Relaxed structures: Im-3m W(110) on F-43m BAs(111)B

11 cells of W(110) on 8 of BAs(111)B, with [3-3-1] along [10-1]; the film is strained by +4.3% and −2.2% in the plane and −0.6% along its normal. The learned potential PET-MAD placed the film on the substrate, for up to three pairs of terminations. DFT then relaxed up to 6 Å on each side of the interface, with the rest of the substrate held and the rest of the film rigid, and the same atoms of each slab alone.

The interface (As64B64W66), relaxed in r2SCAN+rVV10:
194
Lattice="6.7606 0 0 0 11.7097 0 0 0 48" pbc="T T F"
B 1.694 1.057 7.449
B 0.07 3.866 7.448
B 5.074 6.912 7.449
B 3.451 9.72 7.448
B 3.316 3.871 7.45
B 6.696 9.726 7.45
As 3.495 1.893 7.589
As 6.648 1.885 7.591
As 1.692 5.016 7.59
As 0.115 7.748 7.589
As 3.268 7.74 7.591
As 5.073 10.87 7.59
As 5.074 4.883 7.65
As 1.694 10.738 7.65
B 3.39 1.949 9.739
B 6.756 1.949 9.739
B 1.693 4.89 9.738
B 0.009 7.804 9.739
B 3.376 7.804 9.739
B 5.074 10.744 9.738
B 5.074 4.881 9.796
B 1.694 10.736 9.796
As 3.387 0.005 10.444
As 6.76 0.005 10.445
As 1.693 2.931 10.431
As 5.073 2.926 10.445
As 0.007 5.86 10.444
As 3.38 5.86 10.445
As 1.693 8.781 10.445
As 5.073 8.786 10.431
B 0 0 12.502
B 3.38 0 12.502
B 1.69 2.927 12.502
B 5.07 2.927 12.502
B 0 5.855 12.502
B 3.38 5.855 12.502
B 1.69 8.782 12.502
B 5.07 8.782 12.502
As 1.69 0.976 13.192
As 5.07 0.976 13.192
As 0 3.903 13.192
As 3.38 3.903 13.192
As 1.69 6.831 13.192
As 5.07 6.831 13.192
As 0 9.758 13.192
As 3.38 9.758 13.192
B 1.69 0.976 15.262
B 5.07 0.976 15.262
B 0 3.903 15.262
B 3.38 3.903 15.262
B 1.69 6.831 15.262
B 5.07 6.831 15.262
B 0 9.758 15.262
B 3.38 9.758 15.262
As 0 1.952 15.952
As 3.38 1.952 15.952
As 1.69 4.879 15.952
As 5.07 4.879 15.952
As 0 7.807 15.952
As 3.38 7.807 15.952
As 1.69 10.734 15.952
As 5.07 10.734 15.952
B 0 1.952 18.022
B 3.38 1.952 18.022
B 1.69 4.879 18.022
B 5.07 4.879 18.022
B 0 7.807 18.022
B 3.38 7.807 18.022
B 1.69 10.734 18.022
B 5.07 10.734 18.022
As 0 0 18.712
As 3.38 0 18.712
As 1.69 2.927 18.712
As 5.07 2.927 18.712
As 0 5.855 18.712
As 3.38 5.855 18.712
As 1.69 8.782 18.712
As 5.07 8.782 18.712
B 0 0 20.782
B 3.38 0 20.782
B 1.69 2.927 20.782
B 5.07 2.927 20.782
B 0 5.855 20.782
B 3.38 5.855 20.782
B 1.69 8.782 20.782
B 5.07 8.782 20.782
As 1.69 0.976 21.472
As 5.07 0.976 21.472
As 0 3.903 21.472
As 3.38 3.903 21.472
As 1.69 6.831 21.472
As 5.07 6.831 21.472
As 0 9.758 21.472
As 3.38 9.758 21.472
B 5.07 0.996 23.535
B 6.756 3.895 23.533
B 1.686 6.817 23.505
B 5.076 6.826 23.539
B 0.002 9.774 23.542
B 3.374 9.764 23.545
B 1.691 0.975 23.565
B 3.384 3.89 23.552
As 1.684 4.87 24.204
As 5.075 4.867 24.239
As 0.024 7.808 24.202
As 3.36 7.785 24.182
As 5.068 10.772 24.215
As 3.386 1.943 24.286
As 6.756 1.956 24.252
As 1.687 10.736 24.267
B 1.737 4.862 26.249
B 3.356 7.764 26.209
B 6.756 1.958 26.331
B 5.06 4.87 26.317
B 0.074 7.854 26.261
B 5.088 10.776 26.27
B 3.401 1.933 26.407
B 1.7 10.722 26.352
As 5.064 8.776 26.744
As 1.681 2.918 27.05
As 3.397 5.841 27.033
As 6.749 5.909 26.95
As 0.011 0.025 27.117
As 1.737 8.775 27.088
As 3.373 11.663 27.139
As 5.091 2.93 27.152
B 0.981 4.816 28.397
B 4.709 9.02 28.647
W 6.194 1.009 29.648
W 3.783 2.171 29.632
W 5.569 4.212 29.638
W 3.069 5.352 29.624
W 1.843 0.021 29.664
W 1.305 3.147 29.66
W 2.477 8.57 29.661
W 6.704 9.549 29.746
W 4.254 10.8 29.711
W 0.616 6.418 29.773
W 4.902 7.319 29.837
W 5.863 2.692 31.842
W 3.389 3.711 31.846
W 6.457 11.196 31.848
W 4.003 0.577 31.884
W 1.553 1.581 31.863
W 0.941 4.798 31.908
W 5.226 5.815 31.926
W 2.759 6.904 31.898
W 0.311 8.013 31.896
W 4.604 9.049 31.926
W 2.17 10.125 31.852
W 1.847 0.009 34.085
W 6.158 1.072 34.09
W 3.701 2.137 34.081
W 1.241 3.19 34.092
W 5.536 4.253 34.094
W 3.074 5.321 34.099
W 0.617 6.389 34.103
W 4.922 7.452 34.1
W 2.463 8.522 34.097
W 0.013 9.591 34.097
W 4.312 10.661 34.09
W 4.001 0.538 36.314
W 1.542 1.603 36.314
W 5.845 2.667 36.314
W 3.386 3.732 36.314
W 0.928 4.796 36.314
W 5.23 5.861 36.314
W 2.772 6.925 36.314
W 0.313 7.99 36.314
W 4.615 9.054 36.314
W 2.157 10.119 36.314
W 6.459 11.183 36.314
W 1.851 0.004 38.529
W 6.153 1.068 38.529
W 3.695 2.133 38.529
W 1.236 3.197 38.529
W 5.538 4.262 38.529
W 3.08 5.326 38.529
W 0.622 6.391 38.529
W 4.924 7.456 38.529
W 2.465 8.52 38.529
W 0.007 9.585 38.529
W 4.309 10.649 38.529
W 3.999 0.535 40.659
W 1.541 1.6 40.659
W 5.843 2.664 40.659
W 3.385 3.729 40.659
W 0.926 4.793 40.659
W 5.229 5.858 40.659
W 2.77 6.922 40.659
W 0.312 7.987 40.659
W 4.614 9.051 40.659
W 2.156 10.116 40.659
W 6.458 11.181 40.659

The strained slab of Im-3m W(110) alone (W66), relaxed in r2SCAN+rVV10:
66
Lattice="6.7606 0 0 0 11.7097 0 0 0 24" pbc="T T F"
W 6.1 1.004 6.529
W 3.641 2.068 6.529
W 1.182 3.132 6.529
W 5.486 4.198 6.529
W 3.027 5.262 6.529
W 0.568 6.327 6.529
W 4.871 7.391 6.529
W 2.412 8.455 6.529
W 6.715 9.52 6.528
W 4.256 10.585 6.529
W 1.798 11.649 6.529
W 3.948 0.473 8.669
W 1.49 1.537 8.669
W 5.792 2.602 8.669
W 3.333 3.666 8.669
W 0.875 4.731 8.669
W 5.177 5.795 8.669
W 2.719 6.86 8.669
W 0.261 7.924 8.669
W 4.563 8.989 8.669
W 2.104 10.053 8.669
W 6.407 11.118 8.669
W 6.099 1.005 10.888
W 3.641 2.07 10.889
W 1.182 3.134 10.888
W 5.484 4.199 10.888
W 3.026 5.263 10.888
W 0.568 6.328 10.889
W 4.87 7.392 10.888
W 2.412 8.457 10.888
W 6.714 9.521 10.888
W 4.255 10.586 10.888
W 1.797 11.65 10.888
W 3.948 0.474 13.111
W 1.49 1.538 13.111
W 5.792 2.603 13.111
W 3.334 3.667 13.111
W 0.875 4.732 13.111
W 5.177 5.796 13.111
W 2.719 6.861 13.111
W 0.261 7.925 13.111
W 4.563 8.99 13.111
W 2.104 10.054 13.111
W 6.407 11.119 13.111
W 6.1 1.004 15.326
W 3.642 2.068 15.326
W 1.184 3.133 15.326
W 5.486 4.197 15.326
W 3.027 5.262 15.326
W 0.569 6.326 15.326
W 4.871 7.391 15.326
W 2.413 8.456 15.326
W 6.715 9.52 15.326
W 4.257 10.585 15.326
W 1.798 11.649 15.326
W 3.947 0.471 17.457
W 1.488 1.535 17.457
W 5.791 2.6 17.457
W 3.332 3.664 17.457
W 0.874 4.729 17.457
W 5.176 5.793 17.457
W 2.718 6.858 17.457
W 0.259 7.922 17.457
W 4.561 8.987 17.457
W 2.103 10.052 17.457
W 6.405 11.116 17.457

The interface (As64B64W66), relaxed in r2SCAN+rVV10:
194
Lattice="6.7606 0 0 0 11.7097 0 0 0 50.4" pbc="T T F"
As 5.086 2.947 7.692
As 1.706 8.802 7.692
B 3.572 2.063 9.157
B 6.55 2.083 9.196
B 5.068 4.636 9.237
B 0.192 7.918 9.157
B 3.17 7.938 9.196
B 1.688 10.49 9.237
B 1.7 4.905 9.454
B 5.081 10.759 9.454
As 0.039 0.035 9.706
As 3.367 0.016 9.686
As 1.701 2.938 9.688
As 3.419 5.89 9.706
As 6.747 5.871 9.686
As 5.081 8.793 9.688
As 5.035 2.926 10.338
As 1.655 8.781 10.338
B 0.003 0.011 11.903
B 3.381 0.011 11.889
B 1.686 2.923 11.909
B 0.001 5.865 11.889
B 3.383 5.865 11.903
B 5.066 8.778 11.909
B 5.078 2.917 12.242
B 1.698 8.771 12.242
As 1.698 0.974 12.616
As 5.078 6.829 12.616
As 5.068 0.943 12.676
As 0.018 3.933 12.672
As 3.363 3.914 12.671
As 1.687 6.798 12.676
As 3.398 9.788 12.672
As 6.743 9.769 12.671
B 1.69 0.976 14.733
B 5.07 0.976 14.733
B 0 3.903 14.733
B 3.38 3.903 14.733
B 1.69 6.831 14.733
B 5.07 6.831 14.733
B 0 9.758 14.733
B 3.38 9.758 14.733
As 0 1.952 15.423
As 3.38 1.952 15.423
As 1.69 4.879 15.423
As 5.07 4.879 15.423
As 0 7.807 15.423
As 3.38 7.807 15.423
As 1.69 10.734 15.423
As 5.07 10.734 15.423
B 0 1.952 17.493
B 3.38 1.952 17.493
B 1.69 4.879 17.493
B 5.07 4.879 17.493
B 0 7.807 17.493
B 3.38 7.807 17.493
B 1.69 10.734 17.493
B 5.07 10.734 17.493
As 0 0 18.183
As 3.38 0 18.183
As 1.69 2.927 18.183
As 5.07 2.927 18.183
As 0 5.855 18.183
As 3.38 5.855 18.183
As 1.69 8.782 18.183
As 5.07 8.782 18.183
B 0 0 20.253
B 3.38 0 20.253
B 1.69 2.927 20.253
B 5.07 2.927 20.253
B 0 5.855 20.253
B 3.38 5.855 20.253
B 1.69 8.782 20.253
B 5.07 8.782 20.253
As 1.69 0.976 20.943
As 5.07 0.976 20.943
As 0 3.903 20.943
As 3.38 3.903 20.943
As 1.69 6.831 20.943
As 5.07 6.831 20.943
As 0 9.758 20.943
As 3.38 9.758 20.943
B 1.69 0.976 23.013
B 5.07 0.976 23.013
B 0 3.903 23.013
B 3.38 3.903 23.013
B 1.69 6.831 23.013
B 5.07 6.831 23.013
B 0 9.758 23.013
B 3.38 9.758 23.013
As 0 1.952 23.703
As 3.38 1.952 23.703
As 1.69 4.879 23.703
As 5.07 4.879 23.703
As 0 7.807 23.703
As 3.38 7.807 23.703
As 1.69 10.734 23.703
As 5.07 10.734 23.703
B 3.379 1.958 25.658
B 0.006 7.809 25.666
B 0.019 1.948 25.822
B 1.68 4.868 25.845
B 5.06 4.897 25.804
B 3.361 7.809 25.82
B 1.709 10.739 25.827
B 5.099 10.741 25.804
As 3.424 0.058 26.449
As 5.038 2.919 26.399
As 5.106 8.762 26.415
As 0.034 -0.001 26.506
As 1.749 2.881 26.542
As 3.36 5.86 26.486
As 6.741 5.914 26.491
As 1.631 8.766 26.523
B 3.574 0.88 28.335
B 4.435 2.551 28.288
B 5.749 8.35 28.295
B 6.641 6.797 28.391
B 2.584 2.406 28.472
B 3.298 5.845 28.518
B 0.81 8.354 28.454
B 0.106 11.706 28.564
As 5.359 1.131 29.374
As 3.53 3.991 29.441
As 4.821 6.912 29.443
As 1.912 0.583 29.547
As 6.514 9.867 29.493
As 1.669 6.743 29.56
W 1.174 8.761 31.646
W 2.384 2.417 31.66
W 6.072 6.58 31.725
W 3.627 7.698 31.748
W 3.039 10.91 31.738
W 0.574 0.291 31.844
W 4.872 1.275 31.831
W 4.249 4.438 31.835
W 1.748 5.541 31.83
W 5.442 9.82 31.812
W 6.702 3.447 31.853
W 2.713 0.764 33.941
W 3.942 6.113 33.949
W 1.471 7.155 33.924
W 5.787 8.206 33.919
W 3.308 9.282 33.916
W 0.866 10.338 33.93
W 0.259 1.838 33.955
W 4.531 2.895 33.984
W 2.101 3.939 33.982
W 6.395 5.018 33.965
W 5.157 11.396 33.973
W 3.628 7.689 36.149
W 0.561 0.228 36.162
W 4.863 1.291 36.17
W 2.396 2.358 36.172
W 6.697 3.43 36.174
W 4.244 4.497 36.169
W 1.782 5.565 36.162
W 6.088 6.626 36.161
W 1.173 8.748 36.152
W 5.471 9.805 36.153
W 3.014 10.873 36.157
W 2.707 0.763 38.384
W 0.249 1.828 38.384
W 4.551 2.893 38.384
W 2.092 3.957 38.384
W 6.395 5.021 38.384
W 3.936 6.086 38.384
W 1.478 7.151 38.384
W 5.78 8.215 38.384
W 3.322 9.28 38.384
W 0.863 10.344 38.384
W 5.165 11.409 38.384
W 0.557 0.229 40.598
W 4.859 1.294 40.598
W 2.401 2.358 40.598
W 6.703 3.423 40.598
W 4.245 4.487 40.598
W 1.786 5.552 40.598
W 6.088 6.616 40.598
W 3.63 7.681 40.598
W 1.172 8.745 40.598
W 5.474 9.81 40.598
W 3.015 10.874 40.598
W 2.706 0.761 42.729
W 0.247 1.825 42.729
W 4.55 2.89 42.729
W 2.091 3.954 42.729
W 6.393 5.019 42.729
W 3.935 6.083 42.729
W 1.476 7.148 42.729
W 5.779 8.212 42.729
W 3.32 9.277 42.729
W 0.862 10.341 42.729
W 5.164 11.406 42.729
